Relaxed surfaces of Hg5Li3Bi (P-62m)

Miller indices refer to the conventional cell with roughly a = 8.0 Å, c = 3.5 Å. A slab's termination, or an adsorbate's site, needn't be the most stable one. Unless it was free, the lattice is the bulk crystal's, which may come from another functional.

A (11-21) slab (5 Bi, 25 Hg and 15 Li atoms), relaxed in PBEsol with the first 12 atoms held:
45
Lattice="8.7894 0 0 -2.5153 8.4218 0 0 0 26.0331" pbc="T T F"
Bi 2.506 3.364 11.088
Hg 6.901 1.397 12.374
Hg -0.636 7.012 12.374
Hg 6.637 4.403 12.677
Hg 2.32 7.619 12.677
Hg 1.067 1.432 13.052
Li 4.313 2.093 13.179
Li 0.772 4.731 13.179
Li 5.566 7.471 13.334
Bi 3.759 5.045 13.66
Hg 3.132 0.272 14.945
Hg -0.636 3.079 14.945
Hg 5.898 3.843 7.221
Hg 1.994 6.752 7.221
Hg 4.23 1.248 7.549
Hg -0.015 4.41 7.549
Hg 4.86 6.524 7.855
Li 7.095 1.366 7.975
Li -0.721 7.189 7.975
Li 3.042 4.083 8.051
Bi 1.271 1.706 8.339
Hg 6.981 5.427 9.864
Hg 3.202 8.242 9.864
Hg 5.413 2.82 10.161
Hg 1.153 5.993 10.161
Hg 6.148 8.253 10.347
Li 3.002 0.44 10.546
Li -0.437 3.002 10.546
Li 4.325 5.805 10.828
Hg 6.084 0.922 15.281
Hg -0.858 6.093 15.281
Hg 2.293 3.078 15.496
Li 5.575 3.795 15.77
Li 2.041 6.428 15.77
Li 0.542 0.728 15.907
Bi 5.083 6.823 16.282
Hg 4.558 1.916 17.757
Hg 0.532 4.916 17.757
Hg 7.472 2.586 17.943
Hg 3.456 4.639 17.917
Hg 0.34 7.899 17.943
Li 1.722 2.312 18.182
Li 6.568 5.309 18.329
Li 3.207 7.813 18.329
Bi 6.232 8.366 18.764
